Relaxed structures from a DFT study of Ge on Pt's site at the top of the slip by 1/6[11-2] on (111) in Pt (Fm-3m)

They can include metastable forms and reference structures, such as a clean host or a free molecule. Learned potentials proposed many of the starting structures, and made any amorphous part.

A guest at one site (GePt119), relaxed in r2SCAN with the slip held:
120
Lattice="8.3613 -4.8274 0 0 9.6548 0 -0.1672 1.5126 22.8473" pbc="T T T"
Pt 5.572 -1.608 1.087
Pt 1.395 0.805 1.1
Pt 4.18 0.805 1.099
Pt 6.967 0.805 1.089
Pt 0.001 3.218 1.095
Pt 2.788 3.217 1.103
Pt 5.573 3.218 1.097
Pt 1.393 5.631 1.09
Pt 4.181 5.631 1.091
Pt 6.968 5.633 1.09
Pt 0.002 8.047 1.09
Pt 2.787 8.046 1.091
Pt 4.18 -0.803 3.371
Pt 6.971 -0.806 3.359
Pt 0.004 1.609 3.374
Pt 2.788 1.609 3.391
Pt 5.571 1.609 3.375
Pt 1.395 4.022 3.375
Pt 4.178 4.021 3.378
Pt 6.964 4.023 3.362
Pt -0.001 6.437 3.363
Pt 2.787 6.439 3.36
Pt 5.574 6.436 3.362
Pt 1.395 8.852 3.373
Pt 6.966 -2.411 5.636
Pt 5.573 0.001 5.638
Pt 6.969 2.417 5.639
Pt -0.006 4.831 5.637
Pt 2.787 4.824 5.642
Pt 5.577 4.828 5.64
Pt 1.394 7.238 5.636
Pt 4.18 7.235 5.635
Pt 0.001 9.655 5.636
Pt 2.79 -0.001 5.666
Pt 1.396 2.416 5.667
Pt 4.181 2.414 5.674
Pt 5.562 -1.611 7.902
Pt 1.407 0.813 7.943
Pt 6.954 0.816 7.909
Pt -0.018 3.229 7.908
Pt 5.594 3.231 7.919
Pt 1.386 5.622 7.904
Pt 4.184 5.614 7.912
Pt 6.984 5.642 7.909
Pt 2.787 8.024 7.907
Pt 0.016 8.055 7.909
Pt 4.166 0.812 7.962
Pt 2.786 3.202 7.963
Pt 4.179 -0.828 10.198
Pt 6.953 -0.808 10.201
Pt 0.054 1.628 10.216
Ge 2.776 1.611 10.237
Pt 5.543 1.605 10.214
Pt 1.37 4.03 10.205
Pt 4.156 3.985 10.218
Pt 6.986 4.033 10.209
Pt 2.776 6.425 10.204
Pt 5.582 6.411 10.204
Pt -0.01 6.46 10.202
Pt 1.443 8.894 10.214
Pt 5.406 -1.686 12.541
Pt 8.194 -1.71 12.548
Pt 4.004 0.722 12.471
Pt 6.815 0.707 12.542
Pt 2.627 3.112 12.484
Pt 5.419 3.129 12.546
Pt 8.194 3.108 12.549
Pt 1.242 5.525 12.546
Pt 4.023 5.55 12.544
Pt 2.618 7.95 12.546
Pt 1.19 0.685 12.563
Pt 6.791 5.54 12.551
Pt 4.008 -0.892 14.835
Pt 6.798 -0.901 14.844
Pt 2.627 1.516 14.82
Pt 5.404 1.513 14.831
Pt 8.194 1.506 14.849
Pt 1.231 3.918 14.842
Pt 4.013 3.926 14.835
Pt 2.619 6.338 14.847
Pt 5.403 6.345 14.849
Pt 8.194 -3.312 14.855
Pt 6.803 3.927 14.851
Pt 1.228 8.751 14.853
Pt 6.799 -2.51 17.117
Pt 2.622 -0.093 17.107
Pt 5.405 -0.096 17.107
Pt 8.192 -0.098 17.117
Pt 1.23 2.317 17.112
Pt 4.016 2.318 17.104
Pt 6.8 2.317 17.116
Pt 2.62 4.729 17.114
Pt 5.407 4.732 17.119
Pt 8.195 4.731 17.12
Pt 1.225 7.143 17.117
Pt 4.011 7.144 17.115
Pt 5.406 -1.706 19.384
Pt 8.195 -1.705 19.39
Pt 1.229 0.709 19.385
Pt 4.012 0.709 19.38
Pt 6.797 0.708 19.385
Pt 2.62 3.123 19.387
Pt 5.406 3.122 19.388
Pt 8.195 3.121 19.388
Pt 1.226 5.534 19.39
Pt 4.013 5.534 19.39
Pt 6.803 5.536 19.39
Pt 2.62 7.948 19.385
Pt 8.196 -3.314 21.664
Pt 4.013 -0.901 21.657
Pt 6.801 -0.901 21.661
Pt 2.621 1.512 21.664
Pt 5.406 1.513 21.66
Pt 8.194 1.512 21.662
Pt 1.227 3.926 21.67
Pt 4.013 3.927 21.669
Pt 6.8 3.927 21.663
Pt 2.619 6.339 21.666
Pt 5.407 6.34 21.663
Pt 1.226 8.754 21.659

A guest at one site (GePt119), relaxed in r2SCAN with the slip held:
120
Lattice="8.3613 -4.8274 0 0 9.6548 0 -0.1672 1.5126 22.8473" pbc="T T T"
Pt 5.578 -1.61 1.084
Pt 1.394 0.804 1.114
Pt 4.179 0.804 1.097
Pt 6.968 0.805 1.087
Pt 0.003 3.216 1.099
Pt 2.785 3.215 1.1
Pt 5.57 3.217 1.085
Pt 1.393 5.635 1.086
Pt 4.18 5.633 1.088
Pt 6.97 5.631 1.098
Pt 0 8.049 1.096
Pt 2.786 8.049 1.096
Pt 4.182 -0.805 3.365
Pt 6.963 -0.802 3.365
Pt 0 1.61 3.394
Pt 2.788 1.61 3.395
Pt 5.577 1.613 3.365
Pt 1.393 4.022 3.369
Pt 4.185 4.026 3.366
Pt 6.967 4.023 3.366
Pt 0 6.432 3.364
Pt 2.786 6.431 3.364
Pt 5.571 6.439 3.365
Pt 1.394 8.848 3.393
Pt 6.948 -2.401 5.64
Pt 5.556 0.016 5.642
Pt 4.2 2.426 5.642
Pt 6.989 2.422 5.64
Pt -0.007 4.808 5.641
Pt 2.792 4.805 5.643
Pt 5.593 4.842 5.641
Pt 1.394 7.217 5.638
Pt 4.161 7.245 5.639
Pt 2.768 0.009 5.676
Pt 1.392 2.391 5.682
Pt 0.021 9.667 5.678
Pt 5.567 -1.606 7.903
Pt 4.149 0.805 7.912
Pt 6.964 0.805 7.9
Pt 0.006 3.199 7.911
Pt 2.774 3.193 7.914
Pt 5.58 3.221 7.904
Pt 1.393 5.625 7.902
Pt 4.182 5.629 7.901
Pt 6.997 5.636 7.909
Pt 0.016 8.066 7.906
Pt 2.773 8.06 7.906
Ge 1.407 0.812 7.984
Pt 4.188 -0.813 10.21
Pt 6.975 -0.813 10.203
Pt 0.004 1.603 10.186
Pt 2.804 1.62 10.198
Pt 5.574 1.599 10.199
Pt 1.391 4.034 10.212
Pt 4.172 4.028 10.201
Pt 6.958 4.016 10.209
Pt -0.008 6.441 10.199
Pt 2.783 6.447 10.201
Pt 5.575 6.427 10.199
Pt 1.389 8.859 10.18
Pt 5.41 -1.706 12.545
Pt 8.196 -1.7 12.55
Pt 1.222 0.705 12.533
Pt 4.009 0.706 12.545
Pt 6.801 0.711 12.541
Pt 2.615 3.119 12.549
Pt 5.404 3.119 12.541
Pt 8.196 3.123 12.544
Pt 1.229 5.539 12.548
Pt 4.015 5.533 12.541
Pt 6.8 5.536 12.545
Pt 2.625 7.949 12.545
Pt 8.196 -3.315 14.843
Pt 4.017 -0.902 14.848
Pt 6.804 -0.901 14.847
Pt 2.617 1.511 14.844
Pt 5.404 1.511 14.842
Pt 8.193 1.515 14.845
Pt 4.01 3.925 14.845
Pt 6.797 3.924 14.843
Pt 2.622 6.342 14.846
Pt 5.41 6.339 14.844
Pt 1.227 8.755 14.84
Pt 1.227 3.93 14.853
Pt 6.803 -2.51 17.117
Pt 2.618 -0.097 17.112
Pt 5.407 -0.097 17.113
Pt 8.194 -0.095 17.119
Pt 1.226 2.319 17.117
Pt 4.011 2.317 17.116
Pt 6.799 2.316 17.111
Pt 2.62 4.732 17.118
Pt 5.408 4.73 17.113
Pt 8.194 4.731 17.111
Pt 1.226 7.145 17.113
Pt 4.016 7.143 17.113
Pt 5.406 -1.706 19.386
Pt 8.194 -1.706 19.394
Pt 1.226 0.708 19.389
Pt 4.012 0.708 19.386
Pt 6.799 0.708 19.385
Pt 2.62 3.122 19.393
Pt 5.408 3.121 19.385
Pt 8.194 3.122 19.383
Pt 1.226 5.535 19.389
Pt 4.015 5.535 19.386
Pt 6.802 5.536 19.387
Pt 2.619 7.95 19.383
Pt 8.195 -3.315 21.669
Pt 4.012 -0.9 21.659
Pt 6.801 -0.901 21.665
Pt 2.619 1.513 21.669
Pt 5.406 1.514 21.66
Pt 8.194 1.512 21.66
Pt 1.227 3.925 21.671
Pt 4.013 3.926 21.665
Pt 6.802 3.927 21.659
Pt 2.62 6.339 21.661
Pt 5.408 6.341 21.661
Pt 1.226 8.753 21.662

A guest at one site (GePt119), relaxed in r2SCAN with the slip held:
120
Lattice="8.3613 -4.8274 0 0 9.6548 0 -0.1672 1.5126 22.8473" pbc="T T T"
Pt 5.572 -1.607 1.092
Pt 1.393 0.803 1.114
Pt 4.185 0.803 1.09
Pt 6.966 0.807 1.091
Pt 0 3.218 1.115
Pt 2.788 3.218 1.115
Pt 5.577 3.22 1.092
Pt 1.394 5.634 1.093
Pt 4.183 5.635 1.092
Pt 6.963 5.631 1.091
Pt -0.001 8.042 1.091
Pt 2.787 8.043 1.091
Pt 4.162 -0.799 3.373
Pt 6.949 -0.793 3.368
Pt 0.016 1.618 3.401
Pt 2.772 1.619 3.399
Pt 5.561 1.622 3.373
Pt 1.394 4.003 3.403
Pt 4.2 4.035 3.368
Pt 6.985 4.028 3.373
Pt -0.005 6.418 3.374
Pt 2.792 6.419 3.374
Pt 5.588 6.45 3.374
Pt 1.393 8.827 3.368
Pt 6.994 -2.414 5.64
Pt 2.774 0.023 5.639
Pt 5.575 0 5.641
Ge 1.393 2.412 5.65
Pt 4.154 2.414 5.64
Pt 6.967 2.413 5.642
Pt 0.014 4.805 5.641
Pt 2.775 4.807 5.642
Pt 5.574 4.827 5.642
Pt 1.393 7.242 5.642
Pt 4.181 7.242 5.642
Pt 0.011 9.675 5.64
Pt 5.588 -1.622 7.906
Pt 1.395 0.824 7.874
Pt 4.2 0.793 7.91
Pt 6.986 0.799 7.907
Pt 0.016 3.21 7.877
Pt 2.771 3.209 7.878
Pt 5.56 3.205 7.907
Pt 4.162 5.627 7.908
Pt 6.948 5.62 7.91
Pt 1.393 5.654 7.912
Pt -0.005 8.063 7.906
Pt 2.792 8.064 7.906
Pt 4.174 -0.807 10.212
Pt 6.956 -0.801 10.212
Pt 0.002 1.61 10.183
Pt 2.786 1.611 10.184
Pt 5.573 1.61 10.212
Pt 1.395 4.023 10.186
Pt 4.195 4.031 10.213
Pt 6.974 4.022 10.211
Pt -0.003 6.433 10.214
Pt 2.787 6.435 10.214
Pt 5.576 6.441 10.212
Pt 1.391 8.84 10.21
Pt 8.194 -1.706 12.536
Pt 1.227 0.709 12.534
Pt 4.011 0.711 12.541
Pt 2.62 3.12 12.533
Pt 1.226 5.53 12.545
Pt 6.804 5.538 12.544
Pt 5.403 -1.703 12.551
Pt 6.797 0.709 12.554
Pt 5.409 3.125 12.551
Pt 8.196 3.12 12.551
Pt 4.015 5.534 12.554
Pt 2.62 7.946 12.553
Pt 8.196 -3.314 14.841
Pt 4.015 -0.901 14.847
Pt 6.805 -0.903 14.847
Pt 2.619 1.513 14.841
Pt 5.406 1.512 14.847
Pt 1.226 3.926 14.844
Pt 4.009 3.925 14.847
Pt 6.799 3.927 14.846
Pt 2.619 6.341 14.85
Pt 5.408 6.339 14.847
Pt 1.226 8.757 14.845
Pt 8.195 1.513 14.85
Pt 6.801 -2.51 17.115
Pt 2.62 -0.096 17.112
Pt 5.407 -0.097 17.114
Pt 8.195 -0.097 17.119
Pt 1.227 2.318 17.115
Pt 4.013 2.317 17.114
Pt 6.8 2.317 17.116
Pt 2.619 4.731 17.119
Pt 5.407 4.73 17.114
Pt 8.194 4.732 17.112
Pt 1.226 7.145 17.116
Pt 4.014 7.144 17.116
Pt 5.407 -1.705 19.386
Pt 8.195 -1.705 19.392
Pt 1.226 0.71 19.387
Pt 4.011 0.708 19.384
Pt 6.8 0.707 19.389
Pt 2.62 3.122 19.392
Pt 5.407 3.122 19.386
Pt 8.194 3.121 19.386
Pt 1.226 5.534 19.393
Pt 4.014 5.535 19.389
Pt 6.803 5.536 19.385
Pt 2.62 7.948 19.385
Pt 8.194 -3.312 21.667
Pt 4.013 -0.901 21.661
Pt 6.803 -0.902 21.668
Pt 2.62 1.515 21.667
Pt 5.412 1.51 21.656
Pt 8.197 1.511 21.668
Pt 1.226 3.926 21.681
Pt 4.011 3.925 21.668
Pt 6.801 3.927 21.661
Pt 2.617 6.338 21.668
Pt 5.403 6.338 21.657
Pt 1.226 8.758 21.656

A guest at one site (GePt119), relaxed in r2SCAN with the slip held:
120
Lattice="8.3613 -4.8274 0 0 9.6548 0 -0.1672 1.5126 22.8473" pbc="T T T"
Pt 5.557 -1.604 1.097
Pt 8.342 -1.598 1.092
Pt 1.408 0.814 1.123
Pt 4.166 0.813 1.123
Pt 6.954 0.817 1.097
Pt 2.787 3.201 1.126
Pt 5.593 3.23 1.092
Pt 1.389 5.614 1.098
Pt 4.185 5.614 1.098
Pt 6.981 5.645 1.097
Pt 2.787 8.023 1.092
Pt 0.017 8.051 1.097
Pt 4.169 -0.784 3.368
Pt 6.969 -0.804 3.369
Pt 0.029 1.609 3.369
Ge 2.787 1.606 3.362
Pt 5.545 1.609 3.368
Pt 1.407 4.003 3.37
Pt 4.167 4.002 3.37
Pt 6.967 4.023 3.369
Pt -0.002 6.437 3.369
Pt 2.787 6.438 3.37
Pt 5.576 6.437 3.369
Pt 1.406 8.872 3.368
Pt 6.983 -2.426 5.637
Pt 2.787 0.019 5.607
Pt 5.594 -0.011 5.641
Pt 1.411 2.404 5.609
Pt 4.163 2.404 5.608
Pt 6.952 2.401 5.637
Pt 0.019 4.822 5.638
Pt 5.555 4.822 5.638
Pt 2.787 4.851 5.643
Pt 1.388 7.26 5.637
Pt 4.186 7.26 5.637
Pt -0.02 9.643 5.642
Pt 5.578 -1.611 7.91
Pt 1.393 0.804 7.889
Pt 4.182 0.804 7.889
Pt 6.971 0.802 7.911
Pt -0.001 3.219 7.913
Pt 2.788 3.22 7.89
Pt 5.575 3.219 7.912
Pt 1.394 5.636 7.912
Pt 4.18 5.636 7.912
Pt 6.964 5.629 7.911
Pt -0.004 8.043 7.91
Pt 2.787 8.045 7.91
Pt 4.176 -0.804 10.205
Pt 6.96 -0.8 10.217
Pt 0.002 1.612 10.206
Pt 2.786 1.61 10.193
Pt 5.572 1.613 10.206
Pt 1.391 4.02 10.207
Pt 4.183 4.02 10.207
Pt 6.975 4.026 10.216
Pt 0.001 6.436 10.21
Pt 2.788 6.428 10.217
Pt 5.574 6.437 10.21
Pt 1.397 8.85 10.205
Pt 5.408 -1.705 12.546
Pt 1.227 0.709 12.543
Pt 4.013 0.709 12.542
Pt 6.801 0.708 12.547
Pt 2.62 3.12 12.545
Pt 5.405 3.121 12.55
Pt 8.193 3.122 12.546
Pt 1.227 5.534 12.55
Pt 4.013 5.535 12.55
Pt 6.799 5.536 12.548
Pt 2.62 7.949 12.548
Pt 8.196 -1.707 12.55
Pt 8.195 -3.316 14.847
Pt 4.014 -0.9 14.844
Pt 6.802 -0.901 14.847
Pt 2.62 1.512 14.848
Pt 5.407 1.512 14.846
Pt 8.194 1.513 14.845
Pt 6.799 3.926 14.846
Pt 2.62 6.34 14.849
Pt 5.407 6.34 14.846
Pt 1.226 8.755 14.844
Pt 1.227 3.926 14.851
Pt 4.012 3.926 14.851
Pt 6.8 -2.51 17.114
Pt 2.62 -0.094 17.115
Pt 5.405 -0.097 17.113
Pt 8.195 -0.097 17.117
Pt 1.227 2.318 17.121
Pt 4.013 2.318 17.121
Pt 6.801 2.317 17.114
Pt 2.62 4.73 17.12
Pt 5.406 4.73 17.117
Pt 8.196 4.731 17.113
Pt 1.226 7.144 17.113
Pt 4.013 7.144 17.114
Pt 5.406 -1.706 19.385
Pt 8.196 -1.707 19.392
Pt 1.227 0.712 19.392
Pt 4.013 0.711 19.392
Pt 6.804 0.705 19.38
Pt 2.62 3.122 19.405
Pt 5.406 3.12 19.392
Pt 8.195 3.122 19.385
Pt 1.228 5.534 19.392
Pt 4.011 5.533 19.392
Pt 6.797 5.533 19.381
Pt 2.62 7.954 19.38
Pt 8.191 -3.316 21.662
Pt 4.014 -0.905 21.661
Pt 6.798 -0.899 21.662
Pt 2.62 1.51 21.685
Pt 5.41 1.511 21.662
Pt 8.191 1.515 21.662
Pt 1.226 3.927 21.684
Pt 4.014 3.926 21.684
Pt 6.803 3.929 21.662
Pt 2.62 6.342 21.662
Pt 5.41 6.343 21.662
Pt 1.226 8.75 21.661

A guest at one site (GePt119), relaxed in r2SCAN with the slip held:
120
Lattice="8.3613 -4.8274 0 0 9.6548 0 -0.1672 1.5126 22.8473" pbc="T T T"
Pt 5.575 -1.609 1.093
Ge 1.394 0.806 1.09
Pt 4.154 0.804 1.092
Pt 6.968 0.805 1.093
Pt 0.013 3.196 1.095
Pt 2.774 3.196 1.094
Pt 5.573 3.218 1.093
Pt 1.394 5.632 1.094
Pt 4.18 5.632 1.093
Pt 6.994 5.631 1.093
Pt 0.013 8.067 1.092
Pt 2.774 8.068 1.092
Pt 0.016 1.599 3.338
Pt 2.771 1.599 3.337
Pt 1.393 8.867 3.336
Pt 4.2 -0.816 3.37
Pt 6.986 -0.809 3.365
Pt 5.56 1.597 3.364
Pt 1.394 4.046 3.371
Pt 4.162 4.018 3.365
Pt 6.948 4.011 3.37
Pt 5.589 6.425 3.364
Pt -0.005 6.455 3.365
Pt 2.793 6.455 3.365
Pt 6.966 -2.412 5.643
Pt 2.787 -0.001 5.621
Pt 5.577 -0.001 5.642
Pt 1.394 2.415 5.622
Pt 4.182 2.415 5.643
Pt 6.964 2.411 5.642
Pt 0 4.831 5.643
Pt 2.788 4.831 5.643
Pt 5.571 4.826 5.642
Pt 1.394 7.239 5.641
Pt 4.185 7.239 5.643
Pt 0 9.654 5.621
Pt 5.569 -1.607 7.916
Pt 1.394 0.805 7.896
Pt 4.178 0.806 7.905
Pt 6.968 0.804 7.912
Pt 0 3.215 7.907
Pt 2.787 3.215 7.907
Pt 5.579 3.221 7.916
Pt 1.393 5.627 7.915
Pt 4.181 5.631 7.912
Pt 6.971 5.634 7.905
Pt 0.003 8.047 7.905
Pt 2.784 8.047 7.905
Pt 4.18 -0.804 10.207
Pt 6.967 -0.806 10.212
Pt 0 1.61 10.208
Pt 2.788 1.611 10.207
Pt 5.576 1.608 10.21
Pt 1.394 4.023 10.21
Pt 4.181 4.022 10.212
Pt 6.968 4.022 10.207
Pt 0.001 6.436 10.21
Pt 2.786 6.436 10.21
Pt 5.573 6.436 10.21
Pt 1.393 8.853 10.205
Pt 5.408 -1.706 12.547
Pt 1.226 0.706 12.55
Pt 4.014 0.708 12.544
Pt 6.801 0.709 12.548
Pt 2.618 3.12 12.55
Pt 5.406 3.122 12.547
Pt 8.194 3.123 12.544
Pt 1.226 5.536 12.55
Pt 4.013 5.536 12.548
Pt 6.8 5.535 12.546
Pt 2.62 7.95 12.544
Pt 8.196 -1.707 12.551
Pt 4.013 -0.901 14.844
Pt 6.803 -0.902 14.849
Pt 5.406 1.514 14.845
Pt 8.193 1.513 14.846
Pt 4.01 3.925 14.848
Pt 6.801 3.927 14.845
Pt 2.621 6.34 14.846
Pt 5.408 6.341 14.846
Pt 1.226 8.754 14.847
Pt 8.195 -3.315 14.851
Pt 2.619 1.512 14.851
Pt 1.226 3.925 14.852
Pt 6.803 -2.512 17.12
Pt 2.62 -0.093 17.119
Pt 5.411 -0.099 17.108
Pt 8.197 -0.098 17.12
Pt 1.226 2.318 17.132
Pt 4.011 2.315 17.119
Pt 6.801 2.317 17.112
Pt 2.618 4.729 17.12
Pt 5.403 4.728 17.109
Pt 8.194 4.734 17.119
Pt 1.226 7.15 17.108
Pt 4.013 7.144 17.113
Pt 5.404 -1.704 19.386
Pt 8.193 -1.705 19.408
Pt 1.226 0.707 19.408
Pt 4.015 0.706 19.386
Pt 6.797 0.71 19.386
Pt 2.621 3.123 19.408
Pt 5.41 3.123 19.386
Pt 8.194 3.118 19.386
Pt 1.226 5.537 19.386
Pt 4.017 5.538 19.386
Pt 6.799 5.534 19.386
Pt 2.62 7.946 19.386
Pt 3.996 -0.896 21.668
Pt 6.782 -0.89 21.663
Pt -0.152 1.522 21.695
Pt 2.605 1.521 21.694
Pt 5.394 1.525 21.667
Pt 8.189 1.495 21.668
Pt 1.226 3.908 21.696
Pt 4.032 3.938 21.662
Pt 6.818 3.931 21.668
Pt 2.625 6.322 21.668
Pt 5.42 6.353 21.668
Pt 1.226 8.731 21.663
